Relaxed structures from a DFT study of gaseous Pd(O2CH); name: (formato)palladium

They can include metastable forms and fragments. An ion may have rearranged or come apart. Learned potentials proposed many of the starting structures.

The neutral form of Pd(O2CH) (1 C, 1 H, 2 O and 1 Pd atoms, doublet), relaxed in ωB97X-D3(BJ):
5
pbc="F F F"
Pd 0.374 -1.098 1.59
O 0.383 0.845 0.602
C -0.099 0.291 -0.421
O -0.351 -0.943 -0.461
H -0.307 0.905 -1.311

The cation of Pd(O2CH) (1 C, 1 H, 2 O and 1 Pd atoms, charge +1, singlet), relaxed in ωB97X-D3(BJ):
5
pbc="F F F"
Pd 0.371 -1.02 1.476
O 0.378 0.777 0.646
C -0.108 0.297 -0.43
O -0.312 -0.96 -0.382
H -0.329 0.906 -1.31

The anion of Pd(O2CH) (1 C, 1 H, 2 O and 1 Pd atoms, charge -1, singlet), relaxed in ωB97X-D3(BJ):
5
pbc="F F F"
Pd -0.798 -2.17 0.583
O 1.304 0.036 -0.472
C 0.218 0.526 -0.15
O -0.827 -0.03 0.3
H 0.103 1.638 -0.261
